Relaxed structures: Fm-3m ZrN(100) on P-62m SrAs(10-10)

10 cells of ZrN(100) on 2 of SrAs(10-10), with [011] along [0001]; the film is strained by +2.1% and −3.6% in the plane and +0.4% along its normal. The learned potential PET-MAD placed the film on the substrate, for up to three pairs of terminations. DFT then relaxed up to 6 Å on each side of the interface, with the rest of the substrate held and the rest of the film rigid, and the same atoms of each slab alone.

The interface (48 As, 60 N, 48 Sr and 60 Zr atoms), relaxed in r2SCAN+rVV10:
216
Lattice="6.2422 0 0 0 16.5257 0 0 0 53.76" pbc="T T F"
Sr 3.122 2.33 6.607
Sr 3.122 10.593 6.607
As 1.247 0.028 6.699
As 4.988 0.028 6.694
As 1.247 8.291 6.699
As 4.988 8.29 6.694
Sr 0.001 5.605 6.835
Sr 0.001 13.867 6.835
As 1.867 4.143 8.893
As 4.378 4.144 8.89
As 1.867 12.405 8.893
As 4.378 12.407 8.89
Sr 6.239 1.588 9.047
Sr 3.121 7.087 8.987
Sr 6.239 9.851 9.047
Sr 3.121 15.35 8.987
Sr 0 5.413 11.2
Sr 0 13.676 11.2
As 1.277 0 11.364
As 4.966 0 11.364
As 1.277 8.263 11.364
As 4.966 8.263 11.364
Sr 3.121 2.665 11.52
Sr 3.121 10.927 11.52
Sr 3.121 6.796 13.594
Sr 3.121 15.059 13.594
As 1.277 4.131 13.75
As 4.966 4.131 13.75
As 1.277 12.394 13.75
As 4.966 12.394 13.75
Sr 0 1.282 13.915
Sr 0 9.545 13.915
As 1.875 0 16.135
As 4.367 0 16.135
Sr 3.121 2.934 16.135
Sr 0 5.699 16.135
As 1.875 8.263 16.135
As 4.367 8.263 16.135
Sr 3.121 11.196 16.135
Sr 0 13.962 16.135
Sr 0 1.282 18.355
Sr 0 9.545 18.355
As 1.277 4.131 18.52
As 4.966 4.131 18.52
As 1.277 12.394 18.52
As 4.966 12.394 18.52
Sr 3.121 6.796 18.675
Sr 3.121 15.059 18.675
Sr 3.121 2.665 20.75
Sr 3.121 10.927 20.75
As 1.277 0 20.905
As 4.966 0 20.905
As 1.277 8.263 20.905
As 4.966 8.263 20.905
Sr 0 5.413 21.07
Sr 0 13.676 21.07
Sr 0 1.567 23.291
As 1.875 4.131 23.291
As 4.367 4.131 23.291
Sr 3.121 7.065 23.291
Sr 0 9.83 23.291
As 1.875 12.394 23.291
As 4.367 12.394 23.291
Sr 3.121 15.328 23.291
Sr 0 5.413 25.511
Sr 0 13.676 25.511
As 1.277 0 25.676
As 4.966 0 25.676
As 1.277 8.263 25.676
As 4.966 8.263 25.676
Sr 3.121 2.665 25.831
Sr 3.121 10.927 25.831
Sr 3.121 6.796 27.906
Sr 3.121 15.059 27.906
As 1.277 4.131 28.061
As 4.966 4.131 28.061
As 1.277 12.394 28.061
As 4.966 12.394 28.061
Sr 0 1.282 28.226
Sr 0 9.545 28.226
Sr 3.12 2.887 30.421
Sr 6.242 5.741 30.389
As 1.874 8.3 30.444
As 4.367 8.3 30.444
As 1.858 16.498 30.397
As 4.383 16.499 30.397
Sr 3.12 11.219 30.519
Sr -0.001 13.897 30.483
Sr 6.241 1.389 32.564
As 1.257 4.111 32.695
As 4.982 4.111 32.694
Sr 3.12 6.483 32.725
Sr 6.241 9.453 32.693
Sr 3.12 15.089 32.809
As 1.276 12.378 33.002
As 4.963 12.378 33.001
Zr 1.557 4.037 35.516
Zr 4.68 4.037 35.516
N 3.119 5.732 35.527
N 6.24 9.053 35.462
N 3.119 15.535 35.5
N 6.24 2.338 35.573
N 3.119 9.041 35.581
N 6.24 15.557 35.594
Zr 1.573 0.707 35.689
Zr 4.664 0.707 35.688
N 3.119 2.387 35.65
N 6.24 5.693 35.687
Zr 1.541 7.375 35.7
Zr 4.696 7.375 35.7
Zr 1.566 10.699 35.661
Zr 4.671 10.699 35.661
Zr 1.541 13.898 35.675
Zr 4.696 13.898 35.675
N 3.119 12.295 35.768
N 6.24 12.294 35.828
N 1.558 4.035 37.843
N 4.679 4.035 37.843
N 1.558 0.733 37.861
N 4.679 0.733 37.861
Zr 3.119 2.408 37.922
Zr 6.24 2.403 37.901
Zr 3.119 5.665 37.885
Zr 6.24 5.664 37.923
N 1.558 7.335 37.871
N 4.679 7.335 37.871
Zr 3.119 8.998 37.926
Zr 6.24 9.006 37.892
N 1.56 10.654 37.884
N 4.677 10.654 37.884
N 1.559 13.941 37.897
N 4.678 13.941 37.897
Zr 3.119 15.591 37.894
Zr 6.24 15.6 37.924
Zr 3.119 12.296 37.967
Zr 6.24 12.297 37.978
Zr 1.558 0.729 40.206
Zr 4.679 0.729 40.206
N 3.119 2.382 40.206
N 6.24 2.382 40.206
Zr 1.558 4.034 40.206
Zr 4.679 4.034 40.206
N 3.119 5.687 40.206
N 6.24 5.687 40.206
Zr 1.558 7.339 40.206
Zr 4.679 7.339 40.206
N 3.119 8.992 40.206
N 6.24 8.992 40.206
Zr 1.558 10.644 40.206
Zr 4.679 10.644 40.206
N 3.119 12.297 40.206
N 6.24 12.297 40.206
Zr 1.558 13.949 40.206
Zr 4.679 13.949 40.206
N 3.119 15.602 40.206
N 6.24 15.602 40.206
N 1.558 0.729 42.505
N 4.679 0.729 42.505
Zr 3.119 2.382 42.505
Zr 6.24 2.382 42.505
N 1.558 4.034 42.505
N 4.679 4.034 42.505
Zr 3.119 5.687 42.505
Zr 6.24 5.687 42.505
N 1.558 7.339 42.505
N 4.679 7.339 42.505
Zr 3.119 8.992 42.505
Zr 6.24 8.992 42.505
N 1.558 10.644 42.505
N 4.679 10.644 42.505
Zr 3.119 12.297 42.505
Zr 6.24 12.297 42.505
N 1.558 13.949 42.505
N 4.679 13.949 42.505
Zr 3.119 15.602 42.505
Zr 6.24 15.602 42.505
Zr 1.557 0.728 44.785
Zr 4.678 0.728 44.785
N 3.12 2.381 44.819
N 6.241 2.381 44.819
Zr 1.557 4.033 44.785
Zr 4.678 4.033 44.785
N 3.12 5.686 44.819
N 6.241 5.686 44.819
Zr 1.557 7.338 44.785
Zr 4.678 7.338 44.785
N 3.12 8.991 44.819
N 6.241 8.991 44.819
Zr 1.557 10.643 44.785
Zr 4.678 10.643 44.785
N 3.12 12.296 44.819
N 6.241 12.296 44.819
Zr 1.557 13.948 44.785
Zr 4.678 13.948 44.785
N 3.12 15.601 44.819
N 6.241 15.601 44.819
Zr 3.12 2.382 46.978
Zr 6.241 2.382 46.978
Zr 3.12 5.687 46.978
Zr 6.241 5.687 46.978
Zr 3.12 8.992 46.978
Zr 6.241 8.992 46.978
Zr 3.12 12.297 46.978
Zr 6.241 12.297 46.978
Zr 3.12 15.602 46.978
Zr 6.241 15.602 46.978
N 1.562 0.73 47.179
N 4.683 0.73 47.179
N 1.562 4.035 47.179
N 4.683 4.035 47.179
N 1.562 7.34 47.179
N 4.683 7.34 47.179
N 1.562 10.645 47.179
N 4.683 10.645 47.179
N 1.562 13.95 47.179
N 4.683 13.95 47.179

The strained slab of Fm-3m ZrN(100) alone (60 N and 60 Zr atoms), relaxed in r2SCAN+rVV10:
120
Lattice="6.2422 0 0 0 16.5257 0 0 0 25.6" pbc="T T F"
N 3.118 2.378 7.014
N 6.239 2.378 7.014
N 3.118 5.683 7.014
N 6.239 5.683 7.014
N 3.118 8.988 7.014
N 6.239 8.988 7.014
N 3.118 12.293 7.014
N 6.24 12.293 7.014
N 3.118 15.599 7.014
N 6.239 15.599 7.014
Zr 1.557 0.725 7.184
Zr 4.679 0.726 7.184
Zr 1.557 4.031 7.185
Zr 4.679 4.031 7.185
Zr 1.557 7.336 7.184
Zr 4.679 7.336 7.185
Zr 1.557 10.641 7.185
Zr 4.679 10.641 7.184
Zr 1.558 13.946 7.185
Zr 4.679 13.946 7.184
N 1.557 0.726 9.347
N 4.678 0.726 9.347
N 1.557 4.031 9.347
N 4.678 4.031 9.347
N 1.557 7.336 9.347
N 4.678 7.336 9.347
N 1.557 10.641 9.347
N 4.678 10.641 9.347
N 1.557 13.946 9.347
N 4.678 13.946 9.347
Zr 3.118 2.378 9.379
Zr 6.239 2.378 9.379
Zr 3.118 5.683 9.379
Zr 6.239 5.683 9.379
Zr 3.118 8.988 9.379
Zr 6.239 8.988 9.379
Zr 3.118 12.293 9.379
Zr 6.239 12.293 9.379
Zr 3.118 15.599 9.379
Zr 6.239 15.599 9.379
Zr 1.557 0.726 11.651
Zr 4.678 0.726 11.651
N 3.118 2.378 11.651
N 6.239 2.378 11.651
Zr 1.557 4.031 11.651
Zr 4.678 4.031 11.651
N 3.118 5.683 11.651
N 6.239 5.683 11.651
Zr 1.557 7.336 11.651
Zr 4.678 7.336 11.651
N 3.118 8.988 11.651
N 6.239 8.988 11.651
Zr 1.557 10.641 11.651
Zr 4.678 10.641 11.651
N 3.118 12.293 11.651
N 6.239 12.293 11.651
Zr 1.557 13.946 11.651
Zr 4.678 13.946 11.651
N 3.118 15.599 11.651
N 6.239 15.599 11.651
N 1.557 0.726 13.95
N 4.678 0.726 13.95
Zr 3.118 2.378 13.95
Zr 6.239 2.378 13.95
N 1.557 4.031 13.95
N 4.678 4.031 13.95
Zr 3.118 5.683 13.95
Zr 6.239 5.683 13.95
N 1.557 7.336 13.95
N 4.678 7.336 13.95
Zr 3.118 8.988 13.95
Zr 6.239 8.988 13.95
N 1.557 10.641 13.95
N 4.678 10.641 13.95
Zr 3.118 12.293 13.95
Zr 6.239 12.293 13.95
N 1.557 13.946 13.95
N 4.678 13.946 13.95
Zr 3.118 15.599 13.95
Zr 6.239 15.599 13.95
Zr 1.557 0.724 16.231
Zr 4.678 0.724 16.231
Zr 1.557 4.029 16.231
Zr 4.678 4.029 16.231
Zr 1.557 7.334 16.231
Zr 4.678 7.334 16.231
Zr 1.557 10.639 16.231
Zr 4.678 10.639 16.231
Zr 1.557 13.945 16.231
Zr 4.678 13.945 16.231
N 3.119 2.377 16.264
N 6.241 2.377 16.264
N 3.119 5.682 16.264
N 6.241 5.682 16.264
N 3.119 8.987 16.264
N 6.241 8.987 16.264
N 3.119 12.292 16.264
N 6.241 12.292 16.264
N 3.119 15.598 16.264
N 6.241 15.598 16.264
Zr 3.119 2.378 18.424
Zr 6.24 2.378 18.424
Zr 3.119 5.684 18.424
Zr 6.24 5.684 18.424
Zr 3.119 8.989 18.424
Zr 6.24 8.989 18.424
Zr 3.119 12.294 18.424
Zr 6.24 12.294 18.424
Zr 3.119 15.599 18.424
Zr 6.24 15.599 18.424
N 1.561 0.726 18.624
N 4.682 0.726 18.624
N 1.561 4.031 18.624
N 4.682 4.031 18.624
N 1.561 7.336 18.624
N 4.682 7.336 18.624
N 1.561 10.641 18.624
N 4.682 10.641 18.624
N 1.561 13.947 18.624
N 4.682 13.947 18.624
